Relaxed crystal structures

Y2RuO6 (P-3m1), relaxed in r2SCAN:
{"group": "P-3m1", "cell": {"a": 3.67, "c": 9.093}, "sites": [["Y", "2d", "1/3", "2/3", 0.3372], ["Ru", "1a", 0, 0, 0], ["O", "2c", 0, 0, 0.2063], ["O", "2d", "1/3", "2/3", 0.0322], ["O", "2d", "1/3", "2/3", 0.5926]]}

Y2RuO6 (P212121), relaxed in r2SCAN:
{"group": "P2_12_12_1", "cell": {"a": 8.445, "b": 5.269, "c": 10.227}, "sites": [["Y", "4a", 0.8601, 0.2576, 0.3283], ["Y", "4a", 0.9509, 0.251, 0.9505], ["Ru", "4a", 0.2633, 0.2985, 0.3614], ["O", "4a", 0.2758, 0.5163, 0.5193], ["O", "4a", 0.0742, 0.5107, 0.3351], ["O", "4a", 0.3771, 0.5463, 0.2764], ["O", "4a", 0.3925, 0.0905, 0.4527], ["O", "4a", 0.0942, 0.0552, 0.4044], ["O", "4a", 0.2835, 0.108, 0.1994]]}

Y2RuO6 (C2), relaxed in r2SCAN:
{"group": "C2", "cell": {"a": 14.964, "b": 8.946, "c": 5.21, "beta": 91.4}, "sites": [["Y", "2a", 0, 0, 0], ["Y", "2b", 0, 0.6655, 0.5], ["Y", "4c", 0.1253, 0.2323, 0.5363], ["Y", "4c", 0.2108, 0.5604, 0.0046], ["Ru", "2a", 0, 0.3989, 0], ["Ru", "4c", 0.1741, 0.8732, 0.523], ["O", "4c", 0.0203, 0.224, 0.2303], ["O", "4c", 0.0638, 0.8653, 0.3135], ["O", "4c", 0.0668, 0.5197, 0.2151], ["O", "4c", 0.1041, 0.4255, 0.7889], ["O", "4c", 0.1241, 0.7281, 0.7345], ["O", "4c", 0.1338, 0.0258, 0.7839], ["O", "4c", 0.2039, 0.0471, 0.3379], ["O", "4c", 0.2179, 0.3642, 0.2754], ["O", "4c", 0.2296, 0.7506, 0.2868]]}

Y2RuO6 (C2/c), relaxed in r2SCAN:
{"group": "C2/c", "cell": {"a": 16.194, "b": 11.071, "c": 5.373, "beta": 108.62}, "sites": [["Y", "4e", 0, 0.1343, 0.25], ["Y", "4e", 0, 0.6056, 0.25], ["Y", "8f", 0.1748, 0.3909, 0.3727], ["Ru", "8f", 0.1507, 0.147, 0.9514], ["O", "8f", 0.0774, 0.0341, -0.0104], ["O", "8f", 0.0728, 0.2654, 0.0862], ["O", "8f", 0.1064, 0.2197, 0.6393], ["O", "8f", 0.0924, 0.5199, 0.0702], ["O", "8f", 0.2331, 0.0515, 0.8729], ["O", "8f", 0.23, 0.205, 0.2439]]}

Y2RuO6 (P2/c), relaxed in r2SCAN:
{"group": "P2/c", "cell": {"a": 7.603, "b": 5.305, "c": 11.327, "beta": 104.11}, "sites": [["Y", "2e", 0, 0.7305, 0.25], ["Y", "2f", 0.5, 0.6809, 0.25], ["Y", "4g", 0.1932, 0.1962, 0.0763], ["Ru", "4g", 0.2842, 0.248, 0.389], ["O", "4g", 0.5106, 0.3667, 0.3942], ["O", "4g", 0.0605, 0.0229, 0.3963], ["O", "4g", 0.3658, 0.14, 0.5487], ["O", "4g", 0.2224, 0.4717, 0.2288], ["O", "4g", 0.1399, 0.497, 0.4304], ["O", "4g", 0.2919, -0.0044, 0.2723]]}

Y2RuO6 (C2/c), relaxed in r2SCAN:
{"group": "C2/c", "cell": {"a": 13.761, "b": 4.402, "c": 7.889, "beta": 107.08}, "sites": [["Y", "8f", 0.1761, 0.4917, 0.0884], ["Ru", "4e", 0, 0.0065, 0.25], ["O", "8f", 0.2376, 0.9696, 0.119], ["O", "8f", 1.001, 0.2705, 0.0791], ["O", "8f", 0.1105, 0.7848, 0.307]]}

Y2RuO6 (Pbca), relaxed in r2SCAN:
{"group": "Pbca", "cell": {"a": 15.555, "b": 10.931, "c": 5.397}, "sites": [["Y", "8c", 0.7393, 0.8695, 0.9698], ["Y", "8c", 0.9247, 0.1378, 0.9458], ["Ru", "8c", 0.9018, 0.8952, 0.5491], ["O", "8c", 0.8319, 0.7761, 0.645], ["O", "8c", 0.821, 0.0093, 0.756], ["O", "8c", 0.8603, 0.9778, 0.2882], ["O", "8c", 0.8423, 0.2649, 0.7163], ["O", "8c", 0.9868, 0.8051, 0.3897], ["O", "8c", 0.9774, 0.9518, 0.7738]]}

Y2RuO6 (P212121), relaxed in r2SCAN:
{"group": "P2_12_12_1", "cell": {"a": 8.96, "b": 5.22, "c": 9.862}, "sites": [["Y", "4a", 0.8508, 0.2252, 0.2792], ["Y", "4a", 0.9646, 0.2157, 0.8786], ["Ru", "4a", 0.2495, 0.2053, 0.404], ["O", "4a", 0.1945, 0.4156, 0.5514], ["O", "4a", 0.0949, 0.3234, 0.2819], ["O", "4a", 0.3604, 0.477, 0.3253], ["O", "4a", 0.3857, 0.0511, 0.5182], ["O", "4a", 0.1108, 0.9303, 0.4309], ["O", "4a", 0.3448, -0.0043, 0.2579]]}

Y2RuO6 (C2/c), relaxed in r2SCAN:
{"group": "C2/c", "cell": {"a": 12.465, "b": 5.337, "c": 14.625, "beta": 110.94}, "sites": [["Y", "8f", -0.0009, 0.4523, 0.872], ["Y", "8f", 0.6564, 0.4698, 0.7975], ["Ru", "8f", 0.8373, 0.0269, 0.9382], ["O", "8f", 0.6938, 0.1202, 0.9114], ["O", "8f", 0.8241, 0.2371, 0.817], ["O", "8f", 0.8446, 0.7568, 0.8662], ["O", "8f", 0.8612, 0.8694, 0.0584], ["O", "8f", 0.9493, 0.2533, 0.9957], ["O", "4e", 0, 0.2194, 0.75], ["O", "4e", 0, 0.7216, 0.75]]}

Y2RuO6 (P21/c), relaxed in r2SCAN:
{"group": "P2_1/c", "cell": {"a": 7.892, "b": 11.012, "c": 5.361, "beta": 106.55}, "sites": [["Y", "4e", 1.0041, 0.8671, 0.2176], ["Y", "4e", 0.3364, 0.1383, 0.3943], ["Ru", "4e", 0.3264, 0.9103, 0.9138], ["O", "4e", 0.186, 0.7916, 0.9716], ["O", "4e", 0.1773, 0.0169, 0.0815], ["O", "4e", 0.1848, 0.9712, 0.6064], ["O", "4e", 0.1624, 0.2673, 0.0826], ["O", "4e", 0.4812, 0.798, 0.8478], ["O", "4e", 0.4992, 0.9634, 0.2194]]}

Y2MoO6 (C2/c), no spin, relaxed in r2SCAN:
{"group": "C2/c", "cell": {"a": 16.383, "b": 11.033, "c": 5.353, "beta": 108.42}, "sites": [["Y", "4e", 0, 0.1359, 0.25], ["Y", "4e", 0, 0.6076, 0.25], ["Y", "8f", 0.1679, 0.3838, 0.3788], ["Mo", "8f", 0.1544, 0.1406, 0.9398], ["O", "8f", 0.08, 0.0317, -0.0128], ["O", "8f", 0.0721, 0.2644, 0.0835], ["O", "8f", 0.1061, 0.2201, 0.6339], ["O", "8f", 0.0917, 0.5187, 0.0784], ["O", "8f", 0.2354, 0.052, 0.8642], ["O", "8f", 0.2279, 0.2037, 0.2412]]}

Y2MoO6 (P2/c), no spin, relaxed in r2SCAN:
{"group": "P2/c", "cell": {"a": 7.596, "b": 5.327, "c": 11.375, "beta": 104.44}, "sites": [["Y", "2e", 0, 0.7332, 0.25], ["Y", "2f", 0.5, 0.6812, 0.25], ["Y", "4g", 0.1945, 0.1948, 0.0782], ["Mo", "4g", 0.2832, 0.249, 0.3898], ["O", "4g", 0.5109, 0.358, 0.3916], ["O", "4g", 0.0638, 0.0242, 0.3974], ["O", "4g", 0.3656, 0.1469, 0.5483], ["O", "4g", 0.2204, 0.4713, 0.2289], ["O", "4g", 0.1431, 0.5065, 0.4295], ["O", "4g", 0.2904, -0.0061, 0.2713]]}

Y2RuO6 (P-1), relaxed in r2SCAN:
{"group": "P-1", "cell": {"a": 6.483, "b": 5.35, "c": 7.532, "alpha": 89.25, "beta": 111.65, "gamma": 111.5}, "sites": [["Y", "2i", 0.0083, 0.4744, 0.743], ["Y", "2i", 0.3239, 0.1235, 0.6051], ["Ru", "2i", 0.7079, 0.848, 0.8873], ["O", "2i", 0.4059, 0.8287, 0.826], ["O", "2i", 0.6976, 0.071, 0.6651], ["O", "2i", 0.6477, 0.5657, 0.7154], ["O", "2i", 0.7158, 0.7202, 0.1169], ["O", "2i", 0.9459, 0.1944, 0.0206], ["O", "2i", 0.0245, 0.2636, 0.4861]]}

Y2RuO6 (C2/c), relaxed in r2SCAN+rVV10:
{"group": "C2/c", "cell": {"a": 16.137, "b": 11.025, "c": 5.351, "beta": 108.51}, "sites": [["Y", "4e", 0, 0.134, 0.25], ["Y", "4e", 0, 0.6059, 0.25], ["Y", "8f", 0.1748, 0.3904, 0.3743], ["Ru", "8f", 0.1509, 0.1471, 0.9493], ["O", "8f", 0.0775, 0.0339, 0.9888], ["O", "8f", 0.0731, 0.2652, 0.0855], ["O", "8f", 0.1061, 0.2202, 0.636], ["O", "8f", 0.0924, 0.5197, 0.0712], ["O", "8f", 0.2329, 0.0506, 0.8697], ["O", "8f", 0.2308, 0.2054, 0.2419]]}

Y2RuO6 (P2/c), relaxed in r2SCAN+rVV10:
{"group": "P2/c", "cell": {"a": 7.571, "b": 5.292, "c": 11.295, "beta": 104.17}, "sites": [["Y", "2e", 0, 0.7303, 0.25], ["Y", "2f", 0.5, 0.6817, 0.25], ["Y", "4g", 0.1928, 0.1971, 0.0763], ["Ru", "4g", 0.2845, 0.2477, 0.3894], ["O", "4g", 0.5117, 0.3671, 0.395], ["O", "4g", 0.0609, 0.0219, 0.3964], ["O", "4g", 0.3667, 0.1397, 0.5496], ["O", "4g", 0.2227, 0.4716, 0.2294], ["O", "4g", 0.138, 0.4952, 0.4309], ["O", "4g", 0.292, 0.9955, 0.2722]]}

Y2RuO6 (Pbca), relaxed in r2SCAN:
{"group": "Pbca", "cell": {"a": 5.583, "b": 15.507, "c": 10.527}, "sites": [["Y", "8c", 0.0496, 0.2313, 0.1445], ["Y", "8c", 0.0939, 0.0616, 0.3634], ["Ru", "8c", 0.1044, 0.1223, 0.8761], ["O", "8c", 0.0962, 0.0266, 0.7801], ["O", "8c", 0.0863, 0.6038, 0.4909], ["O", "8c", 0.1206, 0.5761, 0.958], ["O", "8c", 0.1713, 0.2365, 0.9351], ["O", "8c", 0.1689, 0.6737, 0.7289], ["O", "8c", 0.1812, 0.6435, 0.2318]]}
